Relaxed surfaces of YO2 (C2/m)

Miller indices refer to the conventional cell with roughly a = 14.7 Å, b = 3.8 Å, c = 25.7 Å, beta = 94.4°. A slab's termination, or an adsorbate's site, needn't be the most stable one. Unless it was free, the lattice is the bulk crystal's, which may come from another functional.

A (311) slab (144 O and 72 Y atoms), relaxed in r2SCAN+rVV10:
216
Lattice="9.2666 0 0 0.6665 25.8457 0 0 0 26.4243" pbc="T T F"
O 6.82 16.386 7.781
O 9.398 19.129 7.795
O 1.323 15.49 7.912
O 3.851 17.924 7.898
O 2.725 21.898 7.874
O 5.328 24.67 7.971
O 7.267 1.598 8.053
O 0.606 4.368 8.131
O 6.434 20.536 8.055
O 9.053 23.308 8.148
O 1.73 0.247 8.222
O 3.201 7.135 8.216
O 4.338 3.027 8.298
O 0.238 8.791 8.348
O 5.802 9.859 8.267
O 6.964 5.841 8.374
O 8.468 12.635 8.512
Y 4.842 15.86 8.505
Y 7.429 18.407 8.452
Y 0.732 21.139 8.506
Y 3.326 23.913 8.588
Y 5.265 0.843 8.675
Y 8.276 14.917 8.683
Y 1.543 17.692 8.699
Y 7.874 3.618 8.756
Y 4.158 20.502 8.777
Y 1.22 6.393 8.857
Y 6.779 23.284 8.874
Y 8.721 0.215 8.956
Y 2.056 2.982 9.027
Y 3.81 9.174 8.964
O 2.739 11.269 8.972
O 2.38 15.436 8.971
O 4.879 18.183 8.958
O 7.48 21.005 9.014
Y 4.652 5.744 9.099
Y 6.4 11.878 9.121
O 0.828 23.794 9.1
O 2.769 0.721 9.186
Y 7.219 8.46 9.157
Y 0.513 11.064 9.238
O 6.115 14.156 9.236
O 5.379 3.493 9.264
O 8.017 6.254 9.354
O 1.252 8.867 9.444
O 8.874 16.956 9.501
O 2.221 19.7 9.53
O 3.988 11.686 9.629
O 4.82 22.45 9.6
O 7.43 25.226 9.689
O 0.104 2.154 9.769
O 2.699 4.926 9.839
O 5.3 7.666 9.931
O 7.852 10.367 10.056
O 4.452 15.94 10.636
O 6.996 18.651 10.639
O 9.596 21.414 10.698
O 2.939 24.182 10.781
O 4.879 1.106 10.867
O 7.484 3.867 10.946
O 0.815 6.614 11.047
O 8.216 14.564 10.971
O 3.41 9.341 11.145
O 1.591 17.358 11.065
O 4.2 20.104 11.114
O 6.808 22.858 11.197
O 6.131 12.137 11.329
Y 2.459 15.209 11.323
O 9.416 25.629 11.282
O 2.088 2.554 11.36
O 4.681 5.311 11.435
Y 5.046 17.926 11.428
Y 7.62 20.639 11.435
O 7.265 8.067 11.518
Y 5.905 14.405 11.535
Y 0.952 23.402 11.511
Y 2.892 0.327 11.599
O 0.583 10.93 11.608
Y 8.499 17.195 11.629
Y 5.498 3.098 11.688
Y 1.835 19.985 11.688
Y 8.101 5.855 11.777
O 9.361 14.906 11.84
Y 4.443 22.754 11.773
Y 8.988 2.44 11.947
Y 1.426 8.653 11.863
Y 7.05 25.527 11.864
Y 2.314 5.191 12.019
Y 4.016 11.422 11.958
O 2.696 17.773 11.956
O 5.283 20.545 12.02
Y 4.905 7.937 12.095
O 7.884 23.322 12.098
O 0.56 0.239 12.185
Y 7.498 10.654 12.203
O 3.831 13.697 12.172
O 3.166 2.996 12.269
O 5.762 5.743 12.347
O 8.352 8.508 12.417
O 6.533 16.457 12.38
O 9.115 19.212 12.426
O 1.693 11.318 12.51
O 2.452 21.978 12.499
O 5.059 24.742 12.585
O 6.998 1.664 12.673
O 0.331 4.416 12.759
O 2.922 7.165 12.818
O 5.537 9.909 12.914
O 2.101 15.448 13.511
O 4.716 18.191 13.606
O 7.307 20.94 13.665
O 2.579 0.614 13.84
O 0.639 23.692 13.751
O 5.185 3.379 13.926
O 5.945 14.038 13.914
O 7.79 6.144 13.998
O 1.105 8.9 14.045
O 8.552 16.848 14.007
O 1.876 19.613 14.078
Y 9.406 14.702 14.221
O 4.472 22.36 14.155
O 7.077 25.118 14.239
O 9.021 2.035 14.327
O 3.807 11.659 14.252
Y 2.733 17.419 14.329
O 2.355 4.811 14.405
Y 5.323 20.165 14.405
O 4.941 7.583 14.468
Y 3.621 13.934 14.466
Y 7.917 22.917 14.477
O 7.543 10.45 14.584
Y 6.212 16.703 14.562
Y 8.803 19.501 14.648
Y 1.254 25.675 14.56
Y 3.195 2.602 14.651
Y 5.803 5.372 14.736
Y 2.14 22.258 14.736
Y 8.405 8.161 14.796
O 7.055 14.426 14.816
Y 4.746 25.029 14.825
Y 6.686 1.954 14.913
Y 1.732 10.951 14.89
O 9.64 17.29 14.907
Y 9.285 4.717 14.989
Y 2.592 7.43 14.996
O 2.956 20.045 14.989
Y 5.178 10.148 15.102
O 1.507 13.219 15.096
O 5.55 22.802 15.065
O 8.154 25.573 15.142
O 0.829 2.499 15.227
O 3.438 5.253 15.31
O 4.227 16.015 15.28
O 6.047 7.998 15.359
O 6.822 18.742 15.377
O 8.688 10.792 15.453
O 9.42 21.489 15.479
O 4.698 1.174 15.643
O 2.758 24.25 15.558
O 7.308 3.942 15.726
O 0.641 6.706 15.785
O 3.185 9.417 15.789
O 9.053 14.99 16.368
O 2.338 17.69 16.493
O 4.939 20.431 16.585
O 0.207 0.13 16.735
O 7.534 23.202 16.655
O 2.818 2.906 16.824
O 3.649 13.67 16.795
O 5.416 5.656 16.895
O 8.03 8.401 16.923
O 6.385 16.489 16.98
O 8.888 19.102 17.07
O 1.523 11.2 17.188
Y 7.125 14.292 17.186
O 2.258 21.864 17.16
O 4.869 24.636 17.239
O 6.809 1.562 17.324
Y 1.238 13.478 17.304
Y 9.686 16.896 17.267
Y 2.986 19.612 17.325
O 0.157 4.352 17.41
Y 5.582 22.375 17.398
O 2.759 7.173 17.467
O 5.258 9.92 17.453
O 4.898 14.087 17.452
Y 3.828 16.182 17.461
Y 8.184 25.141 17.468
Y 0.859 2.072 17.55
Y 3.48 4.854 17.647
Y 6.418 18.964 17.568
Y 6.094 7.664 17.725
Y 8.628 10.439 17.742
Y 9.03 21.739 17.668
Y 2.373 24.514 17.749
Y 4.312 1.443 17.837
Y 6.906 4.218 17.919
Y 2.796 9.496 17.92
O 8.437 12.721 17.912
Y 0.209 6.949 17.973
O 0.674 19.516 18.05
O 7.4 16.566 18.076
O 3.299 22.329 18.126
O 1.835 15.497 18.157
O 4.437 18.221 18.208
O 5.908 25.109 18.202
O 7.852 2.049 18.276
O 7.032 20.988 18.293
O 1.204 4.82 18.369
O 9.637 23.758 18.371
O 2.31 0.686 18.454
O 3.787 7.432 18.526
O 6.314 9.866 18.513
O 4.912 3.458 18.55
O 7.507 6.227 18.629
O 0.818 8.97 18.643

A (001) slab (36 O and 18 Y atoms), relaxed in r2SCAN+rVV10:
54
Lattice="3.7657 0 0 -1.8829 7.346 0 0 0 39.1105" pbc="T T F"
O 0 4.076 7.718
O 0 6.677 8.239
Y 1.883 5.135 8.29
O 1.883 0.739 8.72
Y 0 2.267 8.92
O 1.883 3.258 9.586
O 1.883 5.945 10.35
Y 0 7.015 10.922
O 0 1.175 10.992
O 0 2.523 11.599
Y 1.883 4.055 11.654
O 0 5.108 12.254
O 1.883 0.435 13.063
Y 0 1.479 13.733
O 1.883 2.994 13.754
O 1.883 4.35 14.344
Y 0 5.876 14.343
O 1.883 6.922 15.003
O 0 2.262 15.836
Y 1.883 3.323 16.49
O 0 4.841 16.482
Y 0 0.352 17.104
O 0 6.18 17.107
O 1.883 1.41 17.763
O 1.883 4.101 18.59
O 1.883 6.676 19.244
Y 0 5.159 19.251
O 0 0.67 19.867
Y 1.883 2.187 19.86
O 0 3.245 20.52
O 0 5.936 21.348
O 1.883 1.166 22.003
Y 1.883 6.994 22.007
O 1.883 2.505 22.629
Y 0 4.023 22.62
O 1.883 5.084 23.275
O 0 0.424 24.108
Y 1.883 1.47 24.768
O 0 2.996 24.767
O 0 4.352 25.356
Y 1.883 5.867 25.378
O 0 6.911 26.048
O 1.883 2.238 26.857
Y 0 3.291 27.457
O 1.883 4.823 27.512
O 1.883 6.171 28.119
Y 1.883 0.331 28.189
O 0 1.401 28.761
O 0 4.088 29.525
Y 1.883 5.079 30.19
O 0 6.607 30.39
Y 0 2.211 30.821
O 1.883 0.669 30.872
O 1.883 3.27 31.393

A (20-3) slab (72 O and 36 Y atoms), relaxed in r2SCAN+rVV10:
108
Lattice="3.7657 0 0 1.8829 32.394 0 0 0 26.9833" pbc="T T F"
O 3.766 17.818 7.448
O 1.883 21.004 7.738
O 3.766 24.225 8.049
Y 1.883 16.84 8.084
Y 3.766 19.954 8.219
O 1.883 27.468 8.343
Y 1.883 23.135 8.516
O 3.766 30.727 8.646
Y 3.766 26.361 8.795
O 3.766 15.545 8.934
O 3.766 1.595 8.962
Y 1.883 29.61 9.084
O 1.883 4.847 9.3
Y 1.883 0.478 9.396
O 1.883 18.791 9.365
O 3.766 8.008 9.503
O 1.883 11.203 9.556
Y 3.766 3.74 9.714
O 3.766 22.045 9.679
O 3.766 14.309 9.77
O 1.883 25.306 9.977
Y 1.883 7.002 10.052
Y 3.766 10.182 10.1
O 1.883 17.521 10.152
O 3.766 28.567 10.271
O 3.766 20.726 10.366
O 1.883 31.834 10.583
O 1.883 23.985 10.654
Y 1.883 13.055 10.829
O 1.883 2.707 10.898
O 3.766 27.241 10.935
O 3.766 5.972 11.213
O 1.883 30.498 11.222
Y 3.766 16.357 11.256
O 1.883 1.371 11.536
O 1.883 9.289 11.455
O 3.766 12.012 11.482
Y 1.883 19.722 11.59
O 1.883 15.315 11.676
O 3.766 4.647 11.87
Y 3.766 23.011 11.855
O 3.766 18.58 11.972
Y 1.883 26.286 12.133
O 1.883 8.005 12.217
O 1.883 21.858 12.269
Y 3.766 29.562 12.413
O 3.766 25.125 12.557
Y 3.766 0.46 12.725
O 1.883 28.391 12.846
Y 1.883 3.728 13.045
O 3.766 31.658 13.135
Y 3.766 6.945 13.317
O 1.883 12.981 13.252
O 3.766 2.547 13.446
O 3.766 16.252 13.537
O 1.883 5.818 13.731
Y 3.766 11.854 13.666
O 1.883 19.535 13.848
Y 1.883 15.071 13.939
O 3.766 22.803 14.137
Y 3.766 18.339 14.258
O 1.883 26.068 14.426
Y 1.883 21.632 14.57
O 3.766 29.335 14.714
O 1.883 10.794 14.766
Y 3.766 24.907 14.851
O 3.766 0.219 15.011
O 3.766 14.153 15.113
Y 1.883 28.182 15.128
O 1.883 3.484 15.307
O 1.883 17.428 15.448
Y 3.766 31.471 15.393
O 3.766 6.787 15.502
O 1.883 9.51 15.528
Y 3.766 2.442 15.727
O 3.766 12.828 15.77
O 3.766 20.695 15.761
O 1.883 23.952 16.049
O 1.883 16.092 16.085
Y 1.883 5.744 16.155
O 3.766 27.208 16.329
O 3.766 19.359 16.401
O 1.883 30.467 16.617
O 1.883 22.626 16.713
O 1.883 1.278 16.831
Y 3.766 8.617 16.883
Y 1.883 11.797 16.931
O 3.766 25.887 17.006
O 3.766 4.49 17.214
Y 3.766 15.059 17.269
O 1.883 29.148 17.304
O 1.883 7.596 17.427
O 3.766 10.791 17.481
O 1.883 0.008 17.618
Y 1.883 18.322 17.588
O 1.883 13.953 17.683
Y 3.766 21.583 17.9
O 3.766 3.254 18.049
O 3.766 17.204 18.022
Y 1.883 24.832 18.188
O 1.883 20.466 18.337
Y 3.766 28.058 18.468
O 3.766 23.725 18.64
Y 1.883 31.239 18.765
Y 1.883 1.959 18.9
O 1.883 26.968 18.934
O 3.766 30.189 19.245
O 3.766 0.981 19.535

A (312) slab (144 O and 72 Y atoms), relaxed in r2SCAN+rVV10:
216
Lattice="9.2666 0 0 2.9619 26.4993 0 0 0 28.4" pbc="T T F"
O 9.16 17.878 7.698
O 3.581 16.763 7.819
O 6.204 19.28 8.068
O 2.491 20.441 8.081
Y 7.209 17.122 8.419
Y 10.551 16.414 8.492
O 8.772 21.903 8.478
O 5.066 23.112 8.475
Y 9.762 19.751 8.69
O 4.721 16.636 8.786
Y 3.896 18.907 8.827
O 11.375 24.537 8.866
O 7.646 25.808 8.857
O 8.589 15.536 8.961
Y 3.078 22.337 9.051
O 1.734 0.722 9.242
O 7.273 2.021 9.236
O 7.216 19.344 9.173
Y 6.479 21.627 9.234
Y 5.65 25.027 9.426
O 11.185 18.16 9.545
O 9.817 22.073 9.541
O 4.324 3.436 9.64
O 0.599 4.756 9.648
Y 9.082 24.328 9.606
Y 5.275 1.23 9.796
O 4.549 20.761 9.901
O 3.145 24.772 9.921
Y 8.717 0.535 9.978
O 6.948 6.182 10.063
O 3.188 7.482 10.059
Y 7.872 3.941 10.178
O 2.769 0.996 10.289
O 7.137 23.453 10.28
Y 2.043 3.267 10.37
O 9.495 9.09 10.421
O 5.793 10.165 10.437
O 6.743 16.843 10.524
Y 1.208 6.679 10.625
O 10.612 15.523 10.62
O 9.731 26.158 10.645
O 5.368 3.731 10.67
Y 4.634 5.991 10.77
O 9.301 19.571 10.891
O 9.362 2.368 11.015
O 8.452 12.831 10.988
O 8.001 6.464 11.087
Y 3.795 9.413 11.053
Y 8.269 15.09 11.13
Y 4.786 16.04 11.14
O 3.904 18.234 11.121
Y 7.203 8.674 11.178
O 2.724 11.504 11.307
O 2.64 22.26 11.256
O 2.682 5.102 11.417
O 1.26 9.047 11.505
Y 6.392 12.064 11.499
O 6.519 20.929 11.52
Y 9.765 11.232 11.564
O 2.439 15.707 11.599
Y 7.366 18.701 11.567
O 5.237 24.978 11.631
O 6.11 14.353 11.723
Y 10.806 17.984 11.7
O 5.28 7.796 11.833
Y 9.932 21.431 11.934
O 9.113 23.655 11.896
O 4.872 1.197 12
O 3.977 11.833 12.009
O 5.009 18.493 12.07
Y 4.146 20.726 12.074
O 7.829 10.454 12.308
O 8.855 17.121 12.293
Y 3.259 24.14 12.297
O 11.707 26.365 12.268
O 7.467 3.913 12.378
O 7.596 21.249 12.483
Y 6.745 23.451 12.464
O 2.072 2.577 12.641
Y 2.892 0.359 12.666
O 11.425 19.881 12.73
O 0.799 6.645 12.83
Y 9.341 26.166 12.832
O 10.195 23.962 12.859
Y 5.485 3.078 13.044
O 4.657 5.295 13.043
O 4.76 22.607 13.108
O 0.559 0.17 13.231
Y 8.975 2.375 13.204
O 3.407 9.331 13.235
O 4.419 15.978 13.342
Y 8.088 5.786 13.435
O 7.251 7.996 13.466
O 7.358 25.329 13.487
O 3.149 2.894 13.603
Y 2.298 5.116 13.61
O 8.221 14.625 13.566
O 6.123 12.123 13.723
O 7.026 18.702 13.751
O 6.989 1.544 13.858
Y 1.415 8.592 13.911
O 9.841 10.866 13.903
Y 2.445 15.127 13.928
O 5.742 5.608 13.997
Y 4.895 7.828 14.013
O 10.88 17.302 13.991
Y 5.926 14.38 14.104
O 9.584 4.243 14.236
O 9.615 21.443 14.164
Y 4.007 11.306 14.296
O 8.319 8.384 14.409
Y 5.039 17.858 14.387
O 4.191 20.077 14.403
Y 7.488 10.558 14.472
O 9.358 14.82 14.497
Y 8.518 17.094 14.489
O 2.944 24.142 14.542
O 2.907 6.983 14.649
O 3.81 13.563 14.677
O 1.712 11.061 14.834
Y 7.635 20.57 14.79
O 6.784 22.792 14.797
O 2.575 0.357 14.913
O 2.682 17.69 14.934
Y 11.112 19.9 14.965
O 5.514 9.708 15.058
O 6.526 16.354 15.165
Y 10.225 23.31 15.196
O 9.374 25.515 15.169
O 5.173 3.079 15.292
O 5.276 20.391 15.357
Y 4.448 22.608 15.356
O 9.005 1.724 15.541
O 9.134 19.041 15.57
Y 3.554 26.018 15.568
O 7.774 5.805 15.67
Y 7.041 25.327 15.734
O 7.861 23.109 15.759
Y 3.188 2.235 15.936
O 2.337 4.436 15.918
O 2.466 21.773 16.022
Y 6.674 1.546 16.103
O 1.078 8.565 16.107
O 2.104 15.232 16.092
O 10.455 25.82 16.132
Y 5.787 4.96 16.326
O 4.924 7.193 16.33
O 5.956 13.853 16.391
O 5.062 24.488 16.4
O 0.821 2.03 16.504
Y 9.268 4.255 16.466
O 4.653 17.89 16.567
Y 8.394 7.702 16.7
O 3.824 11.332 16.678
O 4.696 0.707 16.769
Y 2.567 6.985 16.833
O 7.494 9.979 16.801
Y 9.434 14.454 16.836
O 3.414 4.756 16.88
Y 3.541 13.622 16.901
O 8.673 16.639 16.895
O 7.251 20.584 16.983
O 7.293 3.425 17.144
O 7.209 14.182 17.093
Y 2.73 17.012 17.222
O 6.029 7.451 17.279
Y 5.147 9.646 17.26
Y 1.664 10.595 17.27
Y 6.138 16.273 17.347
O 11.199 19.221 17.313
O 1.481 12.855 17.412
O 9.837 23.318 17.385
O 9.899 6.114 17.509
Y 5.3 19.695 17.63
O 4.565 21.954 17.73
O 8.588 10.163 17.78
Y 8.725 19.006 17.775
O 3.164 26.027 17.755
O 3.19 8.843 17.876
O 4.14 15.521 17.963
O 9.705 16.596 17.979
Y 7.89 22.418 18.03
O 2.796 2.233 18.12
O 7.164 24.689 18.112
Y 11.328 21.745 18.222
O 6.745 18.203 18.341
O 2.986 19.504 18.337
Y 10.483 25.15 18.422
O 6.788 0.914 18.479
O 5.384 4.924 18.499
Y 4.659 24.456 18.604
Y 0.851 1.357 18.794
O 9.334 20.929 18.752
O 5.609 22.25 18.76
O 9.382 3.613 18.859
O 8.015 7.526 18.855
Y 4.283 0.659 18.974
Y 3.454 4.059 19.166
O 2.718 6.342 19.227
O 2.66 23.665 19.165
O 8.199 24.964 19.158
Y 6.855 3.349 19.349
O 1.344 10.15 19.439
O 7.825 1.149 19.534
O 5.249 26.377 19.543
Y 6.038 6.779 19.573
O 5.212 9.049 19.614
Y 9.438 5.935 19.71
O 4.867 2.574 19.925
O 1.161 3.783 19.922
Y 8.649 9.272 19.908
Y 2.724 8.564 19.981
O 7.442 5.245 20.319
O 3.73 6.406 20.332
O 6.352 8.922 20.581
O 10.04 7.808 20.702

A (310) slab (144 O and 72 Y atoms), relaxed in r2SCAN+rVV10:
216
Lattice="9.2666 0 0 -1.6289 25.5267 0 0 0 27.9512" pbc="T T F"
O 5.997 11.431 7.594
O 3.482 9.011 7.869
O 0.872 6.424 8.13
O 7.182 7.998 8.16
O 7.564 3.701 8.361
O 4.637 5.215 8.436
O 0.44 10.612 8.364
Y 4.123 11.014 8.401
O 4.972 0.97 8.604
Y 1.464 8.524 8.646
O 2.033 2.461 8.676
Y 7.43 10.402 8.658
Y 8.161 5.793 8.868
O 1.699 11.139 8.938
O 0.749 23.76 8.861
O 7.079 25.226 8.927
Y 4.892 7.774 8.983
Y 5.571 3.053 9.085
O 7.42 21.016 9.108
Y 2.31 5.148 9.185
O 8.241 8.297 9.172
O 4.476 22.469 9.19
Y 2.974 0.323 9.328
Y 9.007 2.436 9.424
O 5.697 5.639 9.403
O 4.83 18.276 9.367
O 1.861 19.734 9.435
O 3.081 2.957 9.621
O -0.724 17.098 9.615
Y -1.249 23.104 9.576
O 5.487 9.787 9.676
O 2.241 15.599 9.665
Y 4.791 25.232 9.669
O 2.939 7.145 9.814
Y 5.431 20.357 9.833
O 0.483 0.229 9.86
Y 2.193 22.494 9.925
O 0.363 4.459 10.029
O 6.004 14.668 9.951
Y 2.855 17.678 10.114
O 5.521 23.016 10.109
Y -0.421 19.742 10.176
O 7.06 1.723 10.262
Y 0.267 15.118 10.449
Y 6.235 16.957 10.436
O 2.911 20.26 10.362
O 3.885 11.981 10.483
O 2.84 24.518 10.51
O 0.3 17.475 10.641
Y 3.676 14.283 10.728
O 1.092 9.048 10.786
O 0.241 21.769 10.763
O 7.747 6.302 11.031
O 7.078 14.742 10.993
O 6.915 19.04 11.025
O 7.546 10.664 11.058
O 5.166 3.529 11.241
Y 1.712 11.26 11.292
O 4.292 16.348 11.332
O 4.951 7.71 11.359
O 1.569 13.543 11.375
O 2.577 0.818 11.479
O 2.35 5.023 11.566
Y 8.365 8.439 11.586
Y 5.21 10.596 11.672
O 7.623 23.608 11.724
O 9.04 2.304 11.799
Y 5.78 5.589 11.839
Y 2.596 7.777 11.884
O -0.613 11.182 11.902
O 5.022 20.864 11.981
O 4.82 25.106 12.045
Y 3.183 2.885 12.074
Y -0.001 5.016 12.149
O 5.982 8.422 12.132
Y 0.596 0.151 12.309
O 2.418 18.136 12.265
O 2.224 22.368 12.293
Y 6.68 2.25 12.395
O 3.425 5.594 12.402
O 3.251 9.875 12.394
O -0.115 15.425 12.561
O -0.378 19.612 12.551
Y 5.639 22.937 12.55
Y 2.456 25.059 12.637
O 0.846 2.854 12.651
O 0.606 7.083 12.704
O 6.267 16.907 12.827
Y 3.042 20.206 12.81
O 7.532 0.115 12.897
Y -0.138 22.319 12.886
O 7.291 4.305 12.977
O 3.69 14.008 13.031
Y 0.48 17.487 13.122
Y 6.528 19.564 13.138
O 3.306 22.917 13.137
O 4.69 1.59 13.223
Y 7.162 14.822 13.372
Y 3.929 16.811 13.433
O 0.702 20.165 13.396
O 0.471 24.385 13.458
O 1.502 11.7 13.595
Y 1.336 13.98 13.628
O 8.044 8.967 13.728
O 7.389 17.361 13.679
O 7.141 21.64 13.696
O 4.795 14.532 13.869
O 5.483 6.184 13.99
O 4.535 18.904 13.961
O 5.223 10.555 14.082
O 1.974 16.121 14.223
O 2.877 3.447 14.255
O 2.629 7.727 14.273
Y -0.584 11.107 14.323
O -0.751 13.387 14.356
O 0.281 0.702 14.493
Y 6.089 8.276 14.518
O 0.049 4.922 14.555
Y 2.856 10.265 14.58
O 5.328 23.497 14.728
O 6.712 2.17 14.814
Y 3.49 5.523 14.813
Y 0.271 7.6 14.83
O 6.328 11.079 14.921
O 2.727 20.782 14.974
Y 0.89 2.768 15.065
Y 6.976 4.881 15.141
O 3.751 8.18 15.125
O 2.486 24.973 15.054
O 0.145 18.004 15.248
Y 7.562 0.028 15.314
O -0.095 22.233 15.3
Y 4.379 2.15 15.401
O 1.129 5.476 15.401
O 0.866 9.662 15.39
O 6.593 19.493 15.549
O 6.767 15.212 15.557
Y 3.338 22.837 15.556
Y 0.156 24.936 15.643
O 7.794 2.719 15.658
O 7.6 6.951 15.686
O 4.036 16.665 15.819
Y 0.752 20.072 15.802
Y 6.835 22.202 15.877
O 3.569 25.508 15.906
O 4.996 4.224 15.97
O 1.365 13.905 16.049
Y 7.422 17.31 16.067
Y 4.238 19.498 16.112
O 2.395 1.479 16.227
O 0.978 22.784 16.152
Y 4.808 14.491 16.279
Y 1.653 16.648 16.365
O 7.668 20.064 16.385
O 7.441 24.27 16.472
O 5.726 8.739 16.619
O 8.449 11.544 16.577
O 5.067 17.377 16.592
Y 8.306 13.827 16.659
O 4.852 21.558 16.71
O 3.103 6.048 16.926
O 2.472 14.423 16.894
O 2.271 18.785 16.92
O 2.94 10.345 16.958
O 0.51 3.318 17.189
Y 6.342 10.804 17.223
O -0.341 16.039 17.165
O 0.451 7.612 17.31
O 7.178 0.569 17.441
Y 3.783 8.131 17.515
Y 0.485 9.969 17.502
O 6.133 13.106 17.468
O 7.107 4.827 17.589
O 2.958 23.365 17.689
O 4.497 2.071 17.843
Y 1.172 5.345 17.775
Y 7.163 7.409 17.838
O 0.388 20.628 17.923
Y 7.825 2.593 18.026
O 4.014 10.419 18
Y 4.587 4.73 18.118
O 7.079 17.942 18.138
O 0.269 24.858 18.091
O 1.476 7.99 18.337
O 7.777 9.488 18.286
O 4.531 15.3 18.275
O 6.937 22.13 18.33
Y 3.598 25.382 18.282
Y 2 1.983 18.375
O 8.157 5.353 18.517
O 4.321 19.448 18.548
Y 1.011 22.651 18.527
O 5.188 6.811 18.584
Y 7.044 24.764 18.623
O 5.542 2.618 18.761
O 2.598 4.071 18.843
O 1.777 16.791 18.779
Y 7.708 19.939 18.767
Y 4.447 22.034 18.867
O 8.319 13.948 19.014
Y 5.126 17.313 18.968
O 1.31 25.388 19.024
O 0.003 1.327 19.09
Y 1.857 19.294 19.083
Y 2.588 14.686 19.293
Y -0.712 16.563 19.305
O -1.282 22.626 19.275
O 5.046 24.118 19.348
O 5.381 19.872 19.515
Y 5.895 14.073 19.55
O 0.311 14.475 19.587
O 2.454 21.386 19.59
O 2.836 17.089 19.791
O -0.121 18.663 19.821
O 6.536 16.077 20.082
O 4.021 13.656 20.358
